Relaxed structures: F-43m GaAs(110) on R-3m RbLaO2(10-14)

4 cells of GaAs(110) on 3 of RbLaO2(10-14), with [1-10] along [20-2-1]; the film is strained by −1.2% and −2.6% in the plane and +1.0% along its normal. The learned potential PET-MAD placed the film on the substrate, for up to three pairs of terminations. DFT then relaxed up to 6 Å on each side of the interface, with the rest of the substrate held and the rest of the film rigid, and the same atoms of each slab alone.

The strained slab of F-43m GaAs(110) alone (48 As and 48 Ga atoms), relaxed in r2SCAN+rVV10:
96
Lattice="0 7.7844 0 -11.1671 0 0 0 0 35.84" pbc="T T F"
As -9.332 3.404 6.556
As -3.749 3.404 6.556
As -9.332 7.296 6.556
As -3.749 7.296 6.556
Ga -8.127 1.457 7.256
Ga -2.544 1.457 7.257
Ga -8.128 5.349 7.257
Ga -2.545 5.349 7.257
Ga -10.483 3.404 8.742
Ga -4.899 3.404 8.743
Ga -10.483 7.296 8.742
Ga -4.899 7.296 8.743
As -6.339 1.458 8.864
As -0.755 1.458 8.864
As -6.339 5.35 8.864
As -0.756 5.35 8.864
As -9.163 3.404 10.832
As -3.58 3.404 10.832
As -9.163 7.297 10.832
As -3.58 7.297 10.832
Ga -7.728 1.458 10.881
Ga -2.145 1.458 10.881
Ga -7.728 5.351 10.881
Ga -2.145 5.351 10.881
As -6.346 1.46 12.876
As -0.762 1.46 12.876
Ga -10.507 3.405 12.876
Ga -4.923 3.405 12.876
As -6.346 5.352 12.876
As -0.762 5.352 12.876
Ga -10.507 7.298 12.876
Ga -4.923 7.298 12.876
Ga -7.715 1.459 14.894
Ga -2.131 1.459 14.894
As -9.138 3.406 14.894
As -3.554 3.406 14.894
Ga -7.715 5.351 14.894
Ga -2.131 5.351 14.894
As -9.138 7.298 14.894
As -3.554 7.298 14.894
As -6.346 1.46 16.911
As -0.762 1.46 16.911
Ga -10.507 3.405 16.911
Ga -4.923 3.405 16.911
As -6.346 5.352 16.911
As -0.762 5.352 16.911
Ga -10.507 7.298 16.911
Ga -4.923 7.298 16.911
Ga -7.715 1.459 18.929
Ga -2.131 1.459 18.929
As -9.138 3.406 18.929
As -3.554 3.406 18.929
Ga -7.715 5.351 18.929
Ga -2.131 5.351 18.929
As -9.138 7.298 18.929
As -3.554 7.298 18.929
As -6.346 1.46 20.947
As -0.762 1.46 20.947
Ga -10.507 3.405 20.947
Ga -4.923 3.405 20.947
As -6.346 5.352 20.947
As -0.762 5.352 20.947
Ga -10.507 7.298 20.947
Ga -4.923 7.298 20.947
Ga -7.715 1.459 22.965
Ga -2.131 1.459 22.965
As -9.138 3.406 22.965
As -3.554 3.406 22.965
Ga -7.715 5.351 22.965
Ga -2.131 5.351 22.965
As -9.138 7.298 22.965
As -3.554 7.298 22.965
As -6.372 1.459 25.001
As -0.788 1.459 25.001
Ga -10.522 3.405 24.96
Ga -4.938 3.405 24.96
As -6.372 5.351 25.001
As -0.788 5.351 25.001
Ga -10.522 7.297 24.96
Ga -4.938 7.297 24.96
As -9.133 3.401 26.972
As -3.55 3.401 26.972
As -9.133 7.293 26.972
As -3.55 7.293 26.972
Ga -7.697 1.455 27.091
Ga -2.114 1.455 27.091
Ga -7.697 5.348 27.091
Ga -2.114 5.348 27.091
Ga -10.921 3.398 28.584
Ga -5.337 3.398 28.584
Ga -10.921 7.29 28.584
Ga -5.337 7.29 28.584
As -6.545 1.452 29.275
As -0.961 1.452 29.275
As -6.545 5.344 29.275
As -0.961 5.344 29.275
